Relaxed point defects in Zn2Sc2O5 (R3m)

Each is one defect in a periodic cell, named by the atoms that it adds and removes. Nearby atoms may have rearranged, and its site needn't be the most stable one. Unless it was free, the lattice is the bulk crystal's, which may come from another functional.

O in place of one Zn atom (O46Sc18Zn17, charge -2), loosely relaxed in r2SCAN:
81
Lattice="-10.0241 0 0 -5.012 8.6811 0 -1.6707 -0.9646 -11.3549" pbc="T T T"
Zn -6.716 1.916 -11.339
Zn -11.706 4.812 -11.318
O -13.41 3.833 -10.751
O -8.388 0.94 -10.709
O -5.044 0.958 -10.694
O -6.7 3.844 -10.694
O -10.012 3.851 -10.722
O -8.643 6.59 -10.673
O -11.688 6.758 -10.72
O -11.741 1.465 -10.518
O -14.604 6.459 -10.489
Sc -13.393 3.846 -8.697
Sc -10.032 3.857 -8.652
Sc -8.337 6.765 -8.746
Sc -5.039 0.948 -8.552
Sc -11.709 0.991 -8.613
Sc -8.374 0.954 -8.582
O -6.706 1.917 -8.574
Sc -6.712 3.848 -8.555
O -11.716 4.808 -8.572
Sc -15.015 6.727 -8.591
Sc -11.701 6.746 -8.648
O -6.649 7.732 -8.648
O -8.362 4.826 -8.486
O -10.027 7.708 -8.48
O -10.005 1.938 -8.429
O -3.4 1.928 -8.406
O -5.042 4.77 -8.395
O -13.343 7.73 -8.415
O -13.349 3.871 -6.455
O -10.035 3.877 -6.452
O -8.33 6.767 -6.48
O -11.702 0.97 -6.406
O -8.36 0.966 -6.41
O -5.058 0.961 -6.412
O -6.712 3.828 -6.412
O -11.69 6.74 -6.447
O -15.036 6.751 -6.393
Zn -10.03 1.953 -5.878
Zn -3.36 1.952 -5.916
Zn -11.7 4.826 -5.888
Zn -5.004 4.801 -5.91
Zn -8.374 4.858 -5.905
Zn -13.349 7.712 -5.864
Zn -10.006 7.685 -5.905
Zn -6.688 7.721 -5.892
Zn -6.716 1.917 -5.828
O -6.69 1.928 -3.879
O -10.029 1.955 -3.895
O -3.365 1.958 -3.941
O -11.693 4.831 -3.909
O -8.372 4.848 -3.935
O -5.008 4.799 -3.936
O -13.352 7.711 -3.88
O -10.011 7.69 -3.937
O -6.7 7.712 -3.912
Sc -5.028 0.958 -2.962
Sc -1.735 1.007 -3.004
Sc -6.702 3.854 -2.957
Sc -5.018 6.692 -2.989
Sc -8.369 0.96 -2.874
Sc -10.014 3.874 -2.946
Sc -3.346 3.865 -2.949
Sc -11.677 6.763 -2.937
Sc -8.352 6.758 -2.946
O -10.24 -0.101 -1.99
O -3.363 0.028 -1.976
O -11.726 2.884 -1.953
O -8.331 2.996 -1.953
O -6.672 5.757 -1.969
O -6.556 -0.024 -1.948
O -5.009 2.901 -1.935
O -13.392 5.773 -1.949
O -10.019 5.791 -1.923
O -9.152 0.384 -1.121
Zn -3.363 0.001 -0.025
Zn -8.406 2.845 -0.016
Zn -1.711 2.866 -0.005
Zn -6.694 5.776 -0.017
Zn -3.382 5.787 -0.003
Zn -11.755 8.648 -0.014

O in place of one Zn atom (O46Sc18Zn17, charge -4), loosely relaxed in r2SCAN:
81
Lattice="-10.0241 0 0 -5.012 8.6811 0 -1.6707 -0.9646 -11.3549" pbc="T T T"
Zn -15.035 4.833 -11.353
Zn -11.655 4.806 -11.347
O -5.169 1.085 -10.905
O -11.637 1.431 -10.799
O -10.012 3.753 -10.794
O -11.802 6.788 -10.834
O -8.363 0.938 -10.737
O -13.378 3.853 -10.737
O -6.711 3.903 -10.732
O -14.862 6.621 -10.629
O -9.176 6.262 -10.473
O -3.36 -0.106 -9.728
Sc -11.79 0.826 -8.929
Sc -4.833 0.884 -8.786
Sc -11.632 6.729 -8.797
Sc -9.946 3.823 -8.724
Sc -8.383 6.859 -8.7
Sc -8.322 0.949 -8.566
O -6.611 1.873 -8.642
Sc -6.647 3.811 -8.567
Sc -13.3 3.858 -8.619
O -11.616 4.803 -8.608
Sc -14.95 6.698 -8.624
O -10.022 1.872 -8.542
O -8.28 4.798 -8.452
O -4.979 4.753 -8.489
O -13.283 7.706 -8.5
O -3.27 2.006 -8.325
O -6.542 7.599 -8.334
O -10.146 7.712 -8.2
O -10.001 3.831 -6.495
O -11.658 0.929 -6.409
O -8.305 0.955 -6.438
O -4.972 0.989 -6.44
O -6.649 3.821 -6.421
O -13.307 3.892 -6.426
O -14.953 6.702 -6.392
O -11.707 6.679 -6.417
O -8.345 6.739 -6.433
Zn -10.033 1.907 -5.972
Zn -3.282 1.914 -5.974
Zn -8.349 4.83 -5.97
Zn -10.037 7.717 -5.979
Zn -6.646 7.686 -5.991
Zn -6.611 1.888 -5.909
Zn -11.632 4.805 -5.901
Zn -4.962 4.799 -5.898
Zn -13.307 7.675 -5.909
O -3.354 1.943 -3.952
O -9.998 1.97 -3.973
O -8.351 4.831 -3.966
O -6.691 7.678 -3.961
O -6.652 1.919 -3.948
O -11.665 4.82 -3.917
O -4.989 4.816 -3.935
O -13.315 7.695 -3.933
O -10.013 7.718 -3.942
Sc -8.383 0.938 -2.972
Sc -1.619 0.939 -2.998
Sc -4.994 0.973 -2.999
Sc -10.004 3.85 -2.98
Sc -3.333 3.849 -2.99
Sc -6.663 3.855 -3.042
Sc -11.672 6.753 -2.973
Sc -8.333 6.757 -3.002
Sc -5 6.798 -2.949
O -10.021 0.003 -2.106
O -6.681 0.012 -1.991
O -3.303 0.005 -1.975
O -11.69 2.888 -2.011
O -8.3 2.891 -2.037
O -5.041 2.914 -1.995
O -13.344 5.776 -1.959
O -9.997 5.78 -1.96
O -6.667 5.783 -1.977
Zn -8.274 2.865 -0.094
Zn -1.701 2.852 -0.05
Zn -6.783 -0.004 -0.044
Zn -3.307 0.064 -0.005
Zn -5.125 2.968 -0.036
Zn -6.723 5.748 -0.029

O in place of one Zn atom (O46Sc18Zn17, charge +1, atomic moments summing to 0.9 μB), loosely relaxed in r2SCAN:
81
Lattice="-10.0241 0 0 -5.012 8.6811 0 -1.6707 -0.9646 -11.3549" pbc="T T T"
Zn -8.347 4.78 -11.352
Zn -5.01 4.784 -11.352
Zn -13.338 7.687 -11.351
Zn -11.701 4.834 -11.337
O -11.699 0.834 -11.207
O -13.341 3.783 -10.754
O -10.045 3.792 -10.75
O -8.325 0.938 -10.73
O -5.045 0.939 -10.739
O -6.675 3.838 -10.707
O -14.746 6.56 -10.679
O -8.634 6.563 -10.685
O -11.693 6.743 -10.703
O -10.133 1.839 -8.72
O -3.221 1.837 -8.719
Sc -15.036 6.738 -8.72
Sc -8.354 6.736 -8.715
O -6.684 7.75 -8.739
Sc -8.382 0.964 -8.599
Sc -4.978 0.962 -8.621
O -6.678 1.903 -8.568
Sc -13.339 3.804 -8.648
Sc -10.043 3.803 -8.633
Sc -6.683 3.845 -8.577
O -11.69 4.814 -8.591
Sc -11.7 6.757 -8.592
O -8.374 4.782 -8.512
O -4.987 4.78 -8.501
O -13.369 7.732 -8.497
O -10.022 7.725 -8.487
Sc -11.687 0.88 -8.1
O -8.383 0.983 -6.45
O -4.988 0.985 -6.48
O -13.341 3.825 -6.493
O -10.042 3.815 -6.477
O -15.062 6.771 -6.471
O -8.322 6.774 -6.467
O -6.694 3.847 -6.436
O -11.721 6.762 -6.42
O -11.694 0.945 -6.144
Zn -5.004 4.829 -5.973
Zn -6.677 1.921 -5.909
Zn -11.691 4.83 -5.894
Zn -8.372 4.846 -5.91
Zn -10.012 7.709 -5.9
Zn -9.95 1.977 -5.758
Zn -3.42 1.979 -5.825
Zn -13.408 7.718 -5.847
Zn -6.678 7.59 -5.742
O -4.996 4.858 -3.976
O -6.666 1.936 -3.944
O -3.376 1.967 -3.902
O -11.682 4.846 -3.928
O -8.373 4.863 -3.937
O -10.013 7.735 -3.922
O -10.005 1.923 -3.83
O -13.445 7.782 -3.842
O -6.608 7.753 -3.789
Sc -8.246 1.051 -2.972
Sc -1.765 1.057 -2.999
Sc -6.679 3.89 -2.995
Sc -3.341 3.896 -2.959
Sc -5.002 6.635 -2.955
Sc -11.688 6.778 -2.961
Sc -5.013 0.977 -2.916
Sc -10.017 3.908 -2.939
Sc -8.359 6.77 -2.914
O -6.666 0.035 -1.955
O -3.351 0.046 -1.954
O -11.734 2.936 -1.977
O -8.293 2.941 -1.977
O -5.024 2.936 -1.959
O -6.663 5.75 -1.953
O -13.367 5.777 -1.955
O -10.028 5.818 -1.938
O -10.024 0.294 -1.635
O -10.019 0.468 -0.237
Zn -8.18 2.925 -0.056
Zn -1.844 2.917 -0.06
Zn -5.022 2.899 -0.001
Zn -8.384 8.65 0

O in place of one Zn atom (O46Sc18Zn17, charge -1, atomic moments summing to 0.9 μB), loosely relaxed in r2SCAN:
81
Lattice="-10.0241 0 0 -5.012 8.6811 0 -1.6707 -0.9646 -11.3549" pbc="T T T"
Zn -10.032 1.947 -11.344
Zn -6.704 1.925 -11.341
Zn -11.691 4.819 -11.308
Zn -13.345 7.714 -11.345
O -8.37 0.959 -10.71
O -5.034 0.966 -10.701
O -6.691 3.848 -10.703
O -13.402 3.866 -10.734
O -9.997 3.87 -10.715
O -14.755 6.578 -10.651
O -8.639 6.593 -10.65
O -11.687 6.759 -10.709
O -11.727 1.428 -10.582
Sc -13.375 3.853 -8.655
Sc -15.037 6.754 -8.673
Sc -8.343 6.762 -8.712
Sc -11.702 0.995 -8.649
Sc -8.362 0.953 -8.561
Sc -5.029 0.955 -8.565
O -6.697 1.924 -8.566
Sc -10.013 3.859 -8.628
Sc -6.689 3.855 -8.568
O -11.695 4.81 -8.567
Sc -11.689 6.746 -8.613
O -6.67 7.742 -8.642
O -10 1.934 -8.464
O -8.342 4.822 -8.463
O -5.023 4.811 -8.474
O -13.352 7.714 -8.49
O -10.026 7.719 -8.457
O -3.384 1.931 -8.434
O -13.354 3.875 -6.46
O -11.691 0.973 -6.419
O -8.356 0.956 -6.413
O -5.053 0.964 -6.411
O -6.695 3.83 -6.419
O -10.031 3.858 -6.434
O -11.703 6.741 -6.434
O -15.039 6.763 -6.438
O -8.329 6.766 -6.448
Zn -10.025 1.936 -5.851
Zn -3.355 1.943 -5.947
Zn -11.692 4.82 -5.886
Zn -8.366 4.85 -5.901
Zn -5.01 4.823 -5.949
Zn -13.366 7.708 -5.855
Zn -10.009 7.692 -5.899
Zn -6.68 7.728 -5.893
Zn -6.707 1.92 -5.835
O -3.372 1.936 -3.958
O -5.018 4.787 -3.962
O -10.031 1.907 -3.86
O -6.718 1.903 -3.874
O -11.696 4.812 -3.907
O -8.373 4.825 -3.919
O -13.378 7.706 -3.866
O -10.023 7.683 -3.919
O -6.659 7.725 -3.887
Sc -5.034 0.94 -2.955
Sc -1.79 1.012 -3.034
Sc -5.02 6.616 -3.039
Sc -8.33 0.959 -2.866
Sc -6.709 3.84 -2.95
Sc -3.351 3.849 -2.946
Sc -10.026 3.855 -2.946
Sc -11.686 6.735 -2.945
Sc -8.356 6.741 -2.94
O -6.623 -0.026 -1.95
O -3.367 0.021 -1.966
O -11.744 2.87 -1.96
O -6.666 5.747 -1.968
O -13.405 5.751 -1.961
O -10.161 -0.083 -1.907
O -8.341 2.934 -1.948
O -5.019 2.884 -1.947
O -10.019 5.779 -1.921
O -9.306 0.42 -0.927
Zn -3.346 0.006 -0.005
Zn -1.713 2.901 -0.004
Zn -6.674 5.793 -0.009
Zn -3.369 5.779 -0.005

O in place of one Zn atom (O46Sc18Zn17, charge -3, atomic moments summing to 0.9 μB), relaxed in r2SCAN:
81
Lattice="-10.0241 0 0 -5.012 8.6811 0 -1.6707 -0.9646 -11.3549" pbc="T T T"
Zn -11.715 4.835 -11.339
O -5.17 1.046 -10.906
O -10.008 3.846 -10.774
O -8.374 0.956 -10.742
O -11.632 1.565 -10.695
O -13.404 3.855 -10.744
O -6.693 3.865 -10.746
O -8.848 6.39 -10.7
O -11.707 6.784 -10.746
O -14.796 6.61 -10.622
O -3.277 -0.048 -9.735
Sc -11.781 0.868 -8.758
Sc -4.848 0.86 -8.801
Sc -8.319 6.863 -8.755
Sc -8.313 0.968 -8.575
O -10.012 1.884 -8.551
O -6.595 1.872 -8.646
Sc -9.977 3.823 -8.614
Sc -6.673 3.811 -8.579
Sc -13.341 3.855 -8.639
O -11.645 4.787 -8.641
O -8.316 4.821 -8.552
Sc -14.948 6.697 -8.628
Sc -11.684 6.721 -8.647
O -5.013 4.756 -8.484
O -13.31 7.739 -8.486
O -3.327 2.01 -8.298
O -6.524 7.617 -8.316
O -10.095 7.651 -8.291
O -11.668 0.944 -6.456
O -5 0.94 -6.461
O -10.014 3.842 -6.484
O -8.336 6.727 -6.467
O -8.324 0.964 -6.447
O -6.684 3.814 -6.442
O -13.327 3.894 -6.437
O -14.952 6.699 -6.389
O -11.717 6.682 -6.437
Zn -3.327 1.914 -5.975
Zn -10.018 7.686 -5.976
Zn -6.645 7.68 -5.981
Zn -10.033 1.902 -5.938
Zn -6.623 1.877 -5.911
Zn -11.672 4.8 -5.883
Zn -8.349 4.837 -5.945
Zn -4.988 4.793 -5.9
Zn -13.328 7.695 -5.894
O -6.671 1.905 -3.951
O -3.349 1.937 -3.971
O -10.002 1.96 -3.961
O -8.371 4.813 -3.962
O -10.025 7.687 -3.957
O -6.696 7.68 -3.972
O -11.668 4.81 -3.915
O -4.994 4.793 -3.942
O -13.311 7.699 -3.927
Sc -1.626 0.929 -2.985
Sc -5 0.955 -3.024
Sc -10.014 3.841 -2.966
Sc -6.668 3.841 -3.05
Sc -3.34 3.835 -2.992
Sc -11.678 6.744 -2.963
Sc -8.34 6.746 -3.008
Sc -5.003 6.788 -2.962
Sc -8.379 0.928 -2.944
O -10.024 -0.009 -2.105
O -6.656 -0.004 -1.965
O -3.331 -0.007 -2.008
O -11.691 2.869 -1.984
O -8.314 2.891 -2
O -5.04 2.893 -2.011
O -13.361 5.768 -1.968
O -6.67 5.75 -2.009
O -10.002 5.78 -1.946
Zn -3.339 0.054 -0.054
Zn -8.272 2.918 -0.067
Zn -5.114 2.939 -0.06
Zn -6.668 5.697 -0.074
Zn -1.725 2.867 -0.031
Zn -13.378 5.809 -0.014
Zn -11.719 8.672 -0.012

O in place of one Sc atom (O46Sc17Zn18, charge +1), loosely relaxed in r2SCAN:
81
Lattice="-10.0241 0 0 -5.012 8.6811 0 -1.6707 -0.9646 -11.3549" pbc="T T T"
Zn -11.663 -0.941 -11.331
Zn -8.333 -0.948 -11.333
Zn -10.003 1.95 -11.332
Zn -6.683 1.936 -11.311
Zn -3.362 1.888 -11.338
Zn -11.747 4.798 -11.34
Zn -5.057 4.839 -11.339
O -8.322 6.775 -10.989
O -5.038 0.867 -10.702
O -11.678 0.997 -10.738
O -8.344 0.975 -10.707
O -13.424 3.827 -10.728
O -10.014 3.905 -10.707
O -6.779 3.889 -10.701
O -11.656 6.741 -10.706
O -15.009 6.759 -10.737
Sc -4.986 0.794 -8.602
Sc -11.666 0.987 -8.604
Sc -8.304 0.998 -8.592
O -3.412 1.848 -8.593
O -9.965 2.024 -8.587
O -6.583 1.985 -8.597
Sc -13.513 3.783 -8.607
Sc -10.079 3.951 -8.607
Sc -6.821 3.964 -8.603
O -11.825 4.754 -8.594
O -5.127 4.813 -8.596
O -8.522 5.288 -8.577
Sc -11.658 6.67 -8.609
O -8.444 6.704 -8.595
Sc -15.026 6.78 -8.606
O -9.714 7.335 -8.575
O -13.275 7.725 -8.589
O -6.567 7.802 -8.52
O -5.047 0.872 -6.497
O -8.351 0.973 -6.468
O -13.427 3.832 -6.469
O -10.026 3.905 -6.49
O -6.783 3.879 -6.497
O -14.994 6.736 -6.451
O -11.664 6.74 -6.494
O -11.692 1.026 -6.446
O -8.326 6.769 -6.157
Zn -6.643 7.748 -5.96
Zn -6.681 1.934 -5.893
Zn -3.38 1.898 -5.884
Zn -10.018 1.958 -5.883
Zn -11.753 4.805 -5.867
Zn -5.067 4.823 -5.882
Zn -13.349 7.722 -5.882
Zn -8.389 4.863 -5.822
Zn -10.011 7.668 -5.824
O -6.661 7.736 -3.956
O -10.018 1.948 -3.922
O -6.672 1.94 -3.933
O -3.368 1.926 -3.929
O -11.706 4.823 -3.915
O -8.372 4.793 -3.892
O -5.033 4.812 -3.926
O -13.353 7.72 -3.921
O -10.063 7.719 -3.894
Sc -1.668 0.978 -2.977
Sc -8.362 6.753 -2.996
Sc -5.005 6.757 -2.975
Sc -8.347 0.974 -2.943
Sc -5.029 0.978 -2.931
Sc -6.682 3.843 -2.929
Sc -10.04 3.852 -2.91
Sc -3.355 3.855 -2.94
Sc -11.71 6.752 -2.911
O -10.012 0.016 -1.953
O -3.345 -0.008 -1.984
O -6.695 5.796 -1.98
O -6.684 0.01 -1.927
O -11.716 2.881 -1.936
O -8.348 2.895 -1.926
O -5.013 2.897 -1.915
O -13.392 5.784 -1.938
O -10.028 5.788 -1.928
Zn -6.714 5.836 -0.051
Zn -8.335 8.63 -0.056

O in place of one Sc atom (O46Sc17Zn18, charge -1), loosely relaxed in r2SCAN:
81
Lattice="-10.0241 0 0 -5.012 8.6811 0 -1.6707 -0.9646 -11.3549" pbc="T T T"
Zn -8.385 -0.931 -11.288
Zn -10.055 1.942 -11.291
Zn -13.364 1.98 -11.349
Zn -6.75 2.002 -11.336
Zn -5.03 4.85 -11.29
Zn -11.645 -0.897 -11.2
O -8.595 6.872 -10.86
O -5.058 0.991 -10.771
O -11.682 6.79 -10.752
O -11.734 1.02 -10.707
O -8.369 0.997 -10.702
O -13.345 3.901 -10.747
O -10.018 3.885 -10.701
O -6.769 3.933 -10.708
O -15.026 6.765 -10.709
O -8.985 6.524 -9.46
Sc -4.963 0.931 -8.677
O -9.583 7.618 -8.676
Sc -11.747 0.88 -8.551
Sc -8.347 0.966 -8.564
O -10.052 1.901 -8.577
O -6.645 1.93 -8.622
O -3.371 1.969 -8.623
Sc -13.353 3.907 -8.606
O -5.006 4.847 -8.62
O -11.676 4.874 -8.602
Sc -15.047 6.794 -8.553
Sc -11.508 6.774 -8.647
O -13.245 7.691 -8.614
O -6.702 7.671 -8.634
Sc -9.988 3.876 -8.541
Sc -6.714 3.917 -8.547
O -8.356 4.752 -8.137
O -5.006 0.896 -6.552
O -13.357 3.871 -6.477
O -11.632 6.78 -6.524
O -11.721 0.95 -6.436
O -8.348 0.951 -6.444
O -10.13 3.789 -6.392
O -6.566 3.795 -6.401
O -14.974 6.76 -6.433
Zn -8.351 4.774 -5.997
Zn -6.653 1.895 -5.883
Zn -3.356 1.94 -5.893
Zn -11.704 4.844 -5.855
Zn -9.988 7.702 -5.881
Zn -6.648 7.699 -5.906
Zn -10.043 1.895 -5.832
Zn -4.982 4.831 -5.837
Zn -13.307 7.713 -5.834
O -8.325 6.73 -5.647
O -10.015 1.894 -3.872
O -6.708 1.906 -3.918
O -3.37 1.961 -3.943
O -8.367 4.666 -3.94
O -11.724 4.849 -3.9
O -5.002 4.837 -3.886
O -13.365 7.727 -3.874
O -10.168 7.773 -3.911
O -6.541 7.788 -3.894
Sc -8.347 6.739 -3.359
Sc -5.043 0.971 -2.969
Sc -6.707 3.847 -2.971
Sc -8.36 0.961 -2.883
Sc -1.664 0.963 -2.931
Sc -10.016 3.856 -2.941
Sc -3.352 3.867 -2.93
Sc -11.698 6.759 -2.885
Sc -5.011 6.767 -2.895
O -3.363 -0.007 -2.08
O -9.995 5.787 -2.001
O -6.727 5.8 -2.019
O -6.692 0.024 -1.881
O -11.715 2.898 -1.937
O -8.352 2.887 -1.891
O -5.029 2.897 -1.928
O -13.374 5.78 -1.886
O -10.042 0.001 -1.817
Zn -3.569 0.146 -0.21
Zn -6.752 5.688 -0.112
Zn -9.995 5.81 -0.052

O in place of one Sc atom (O46Sc17Zn18, charge -3), loosely relaxed in r2SCAN:
81
Lattice="-10.0241 0 0 -5.012 8.6811 0 -1.6707 -0.9646 -11.3549" pbc="T T T"
Zn -8.416 -0.95 -11.292
Zn -1.732 -0.934 -11.28
Zn -6.667 1.871 -11.346
Zn -3.34 1.911 -11.347
Zn -10.011 2.017 -11.299
Zn -5.03 4.84 -11.314
O -8.322 6.711 -11.102
O -4.996 0.908 -10.758
O -6.685 3.802 -10.759
O -13.36 3.854 -10.78
O -11.768 6.762 -10.773
O -11.659 1.014 -10.72
O -8.37 0.991 -10.714
O -9.978 3.953 -10.742
O -15.094 6.766 -10.713
O -9.887 7.571 -9.034
O -11.735 4.866 -8.683
Sc -4.896 0.819 -8.623
Sc -11.638 1.036 -8.589
Sc -8.396 1.015 -8.582
O -6.6 1.773 -8.597
O -3.34 1.945 -8.626
O -9.981 2.164 -8.588
Sc -6.596 3.771 -8.636
Sc -13.352 3.878 -8.639
Sc -9.869 4.202 -8.595
O -4.981 4.85 -8.627
Sc -15.249 6.794 -8.587
Sc -11.715 6.791 -8.582
O -13.49 7.743 -8.585
O -6.81 7.836 -8.398
O -8.088 4.809 -8.302
O -9.763 6.627 -7.904
O -4.956 0.826 -6.516
O -13.347 3.844 -6.496
O -10.044 3.967 -6.456
O -8.375 0.996 -6.446
O -11.658 1.075 -6.432
O -6.529 3.721 -6.434
O -15.074 6.73 -6.442
O -11.87 6.78 -6.424
Zn -8.22 4.813 -6.055
Zn -6.699 7.79 -5.983
Zn -6.621 1.83 -5.885
Zn -3.345 1.929 -5.887
Zn -10.008 2.059 -5.882
Zn -4.978 4.817 -5.883
Zn -11.721 4.858 -5.876
Zn -10.038 7.563 -5.925
Zn -13.472 7.752 -5.844
O -8.281 6.724 -5.568
O -8.342 4.631 -3.967
O -10.005 1.949 -3.921
O -6.666 1.885 -3.93
O -3.351 1.947 -3.938
O -11.712 4.821 -3.916
O -4.955 4.815 -3.927
O -13.368 7.722 -3.889
O -10.166 7.754 -3.929
O -6.519 7.811 -3.916
Sc -8.312 6.728 -3.363
Sc -6.679 3.84 -2.98
Sc -9.99 3.858 -2.952
Sc -5.007 0.93 -2.931
Sc -1.649 0.949 -2.925
Sc -8.351 0.964 -2.919
Sc -3.338 3.852 -2.937
Sc -11.689 6.755 -2.918
Sc -5.009 6.774 -2.916
O -6.697 5.746 -2.086
O -3.356 -0.021 -2.05
O -9.986 5.783 -2.018
O -6.703 0.007 -1.897
O -9.966 0.056 -1.925
O -11.691 2.889 -1.941
O -8.327 2.887 -1.905
O -5.003 2.873 -1.943
O -13.365 5.785 -1.912
Zn -10.003 5.821 -0.052
Zn -6.646 5.811 -0.093
Zn -8.331 8.56 -0.05

O in place of one Sc atom (O46Sc17Zn18, charge -5), loosely relaxed in r2SCAN:
81
Lattice="-10.0241 0 0 -5.012 8.6811 0 -1.6707 -0.9646 -11.3549" pbc="T T T"
Zn -8.369 -0.938 -11.341
Zn -1.726 -0.95 -11.269
Zn -3.336 1.946 -11.279
Zn -9.995 2.037 -11.275
Zn -6.731 2.039 -11.278
Zn -14.987 4.925 -11.341
O -8.367 6.756 -11.034
O -10.149 3.994 -10.865
O -6.585 3.999 -10.864
O -8.359 0.925 -10.813
O -13.347 3.909 -10.777
O -11.693 6.825 -10.769
O -11.667 0.992 -10.691
O -5.04 0.964 -10.741
O -15.041 6.829 -10.724
O -8.363 3.033 -9.466
Sc -8.357 1.216 -8.655
Sc -4.942 0.867 -8.593
O -3.345 1.981 -8.629
Sc -13.357 3.913 -8.623
Sc -9.84 3.989 -8.604
Sc -6.865 3.981 -8.62
O -11.679 4.873 -8.62
O -5.018 4.864 -8.642
Sc -15.079 6.821 -8.58
Sc -11.642 6.823 -8.614
O -13.36 7.839 -8.606
Sc -11.763 0.881 -8.537
O -10.2 1.939 -8.296
O -6.502 1.927 -8.341
O -9.958 7.658 -8.322
O -6.741 7.664 -8.348
O -8.344 5.166 -8.074
O -13.365 3.886 -6.477
O -8.349 1.031 -6.422
O -4.934 0.996 -6.377
O -10.087 3.884 -6.383
O -6.611 3.878 -6.391
O -14.974 6.76 -6.419
O -11.755 6.761 -6.426
O -11.768 0.985 -6.344
Zn -8.348 4.897 -6.058
Zn -10.002 7.714 -6.065
Zn -6.679 7.713 -6.016
Zn -10.061 1.963 -5.932
Zn -6.633 1.957 -5.942
Zn -4.995 4.846 -5.885
Zn -11.707 4.851 -5.898
Zn -13.356 7.806 -5.902
Zn -3.345 1.991 -5.829
O -8.342 6.815 -5.556
O -10.17 7.843 -3.955
O -10.032 1.969 -3.912
O -6.685 1.962 -3.925
O -3.333 2.024 -3.87
O -8.365 4.703 -3.948
O -11.73 4.831 -3.92
O -4.961 4.854 -3.91
O -13.382 7.778 -3.925
O -6.53 7.834 -3.904
Sc -8.354 6.798 -3.374
Sc -5.029 0.996 -2.956
Sc -10.008 3.898 -2.965
Sc -6.697 3.898 -2.97
Sc -11.696 6.811 -3
Sc -8.358 1.013 -2.947
Sc -1.651 0.99 -2.927
Sc -3.343 3.905 -2.894
Sc -5.019 6.809 -2.918
O -3.372 0.027 -2.055
O -6.696 5.797 -2.062
O -10.03 5.86 -2.068
O -13.333 5.863 -1.951
O -6.705 0.031 -1.947
O -9.968 0.077 -1.915
O -11.68 2.932 -1.889
O -8.353 2.919 -1.91
O -5.025 2.941 -1.91
Zn -10.058 5.894 -0.097
Zn -8.318 8.666 -0.055
Zn -6.714 5.816 -0.04

O in place of one Sc atom (O46Sc17Zn18, charge -2, atomic moments summing to 0.9 μB), loosely relaxed in r2SCAN:
81
Lattice="-10.0241 0 0 -5.012 8.6811 0 -1.6707 -0.9646 -11.3549" pbc="T T T"
Zn -8.355 -0.955 -11.283
Zn -11.557 -0.928 -11.335
Zn -10.051 1.89 -11.283
Zn -6.708 1.94 -11.291
Zn -3.348 1.919 -11.28
Zn -5.012 4.828 -11.29
O -8.296 6.654 -11.178
O -13.336 3.872 -10.757
O -11.677 6.764 -10.75
O -11.714 0.918 -10.701
O -5.045 0.92 -10.702
O -8.361 0.965 -10.695
O -10.015 3.838 -10.746
O -6.742 3.894 -10.739
O -15.011 6.753 -10.692
O -8.866 6.786 -9.902
O -10.064 1.891 -8.601
O -3.338 1.943 -8.644
O -6.721 2.018 -8.598
Sc -13.333 3.874 -8.597
Sc -9.976 3.885 -8.583
Sc -6.77 4.005 -8.581
O -11.66 4.833 -8.626
O -4.997 4.811 -8.635
Sc -11.503 6.774 -8.6
O -13.267 7.689 -8.592
Sc -11.752 0.836 -8.544
Sc -8.355 0.957 -8.548
Sc -5.023 0.983 -8.514
Sc -15.033 6.761 -8.528
O -6.689 7.623 -8.392
O -8.409 4.953 -8.321
O -9.974 7.815 -8.124
O -13.35 3.872 -6.475
O -11.725 0.99 -6.418
O -8.364 0.96 -6.424
O -5.031 1.122 -6.375
O -10.084 3.804 -6.435
O -6.652 3.889 -6.435
O -14.973 6.723 -6.401
O -11.732 6.695 -6.417
Zn -8.393 4.855 -6.038
Zn -6.679 7.693 -5.994
Zn -10.027 7.757 -6
Zn -6.719 1.993 -5.853
Zn -10.053 1.914 -5.838
Zn -3.339 1.975 -5.836
Zn -11.694 4.817 -5.832
Zn -4.985 4.805 -5.848
Zn -13.325 7.698 -5.837
O -8.356 6.766 -5.625
O -8.378 4.655 -3.956
O -10.02 1.922 -3.882
O -6.713 1.923 -3.894
O -3.333 1.968 -3.886
O -11.714 4.804 -3.871
O -4.974 4.792 -3.898
O -13.354 7.723 -3.879
O -10.173 7.794 -3.942
O -6.548 7.793 -3.93
Sc -8.359 6.742 -3.394
Sc -5.032 0.962 -2.97
Sc -6.704 3.843 -2.971
Sc -5.006 6.757 -2.957
Sc -8.355 0.961 -2.908
Sc -1.659 0.956 -2.936
Sc -10.011 3.856 -2.914
Sc -3.337 3.855 -2.877
Sc -11.682 6.762 -2.913
O -6.712 5.772 -2.088
O -3.36 -0.011 -2.05
O -9.989 5.803 -2.006
O -9.997 -0.001 -1.914
O -6.69 0.017 -1.885
O -11.693 2.875 -1.881
O -8.352 2.876 -1.884
O -5.027 2.889 -1.897
O -13.377 5.795 -1.893
Zn -3.526 0.089 -0.157
Zn -6.734 5.571 -0.184
Zn -9.995 5.804 -0.05
